Relaxed crystal structures

HoGa6 (P4/nbm), relaxed in r2SCAN:
{"group": "P4/nbm", "origin": 2, "cell": {"a": 5.935, "c": 7.502}, "sites": [["Ho", "2c", 0.75, 0.25, 0], ["Ga", "4g", 0.25, 0.25, 0.1617], ["Ga", "8m", 0.0677, 0.9323, 0.3504]]}

Ni3Ga7 (Im-3m), relaxed in r2SCAN:
{"group": "Im-3m", "cell": {"a": 8.36}, "sites": [["Ni", "12e", 0.3503, 0, 0], ["Ga", "12d", 0.25, 0, 0.5], ["Ga", "16f", 0.1611, 0.1611, 0.1611]]}

HoGa2 (P6/mmm), relaxed in r2SCAN:
{"group": "P6/mmm", "cell": {"a": 4.162, "c": 4.082}, "sites": [["Ho", "1a", 0, 0, 0], ["Ga", "2d", "1/3", "2/3", 0.5]]}

HoGa (Cmcm), relaxed in r2SCAN:
{"group": "Cmcm", "cell": {"a": 4.293, "b": 10.754, "c": 4.033}, "sites": [["Ho", "4c", 0, 0.139, 0.25], ["Ga", "4c", 0, 0.4247, 0.25]]}

HoGa (Pm-3m), relaxed in r2SCAN:
{"group": "Pm-3m", "cell": {"a": 3.531}, "sites": [["Ho", "1a", 0, 0, 0], ["Ga", "1b", 0.5, 0.5, 0.5]]}

HoNiGa4 (Cmcm), relaxed in r2SCAN:
{"group": "Cmcm", "cell": {"a": 4.043, "b": 15.093, "c": 6.537}, "sites": [["Ho", "4c", 0, 0.3807, 0.25], ["Ni", "4c", 0, 0.7243, 0.25], ["Ga", "4a", 0, 0, 0], ["Ga", "4c", 0, 0.5708, 0.25], ["Ga", "8f", 0, 0.186, 0.0514]]}

HoNiGa2 (Cmcm), relaxed in r2SCAN:
{"group": "Cmcm", "cell": {"a": 4.078, "b": 9.999, "c": 6.59}, "sites": [["Ho", "4c", 0, 0.0717, 0.25], ["Ni", "4c", 0, 0.7896, 0.25], ["Ga", "8f", 0, 0.3549, 0.0544]]}

Ni5Ga3 (Cmmm), relaxed in r2SCAN:
{"group": "Cmmm", "cell": {"a": 6.692, "b": 7.434, "c": 3.698}, "sites": [["Ni", "2a", 0, 0, 0], ["Ni", "4e", 0.25, 0.25, 0], ["Ni", "4h", 0.275, 0, 0.5], ["Ga", "2b", 0.5, 0, 0], ["Ga", "4j", 0, 0.2188, 0.5]]}

Ho6Ni2Ga (Immm), relaxed in r2SCAN:
{"group": "Immm", "cell": {"a": 9.191, "b": 9.527, "c": 9.802}, "sites": [["Ho", "8l", 0, 0.3036, 0.2346], ["Ho", "8m", 0.1931, 0, 0.1728], ["Ho", "8n", 0.2845, 0.3204, 0], ["Ni", "4g", 0, 0.1505, 0], ["Ni", "4i", 0, 0, 0.3788], ["Ga", "2b", 0, 0.5, 0.5], ["Ga", "2d", 0.5, 0, 0.5]]}
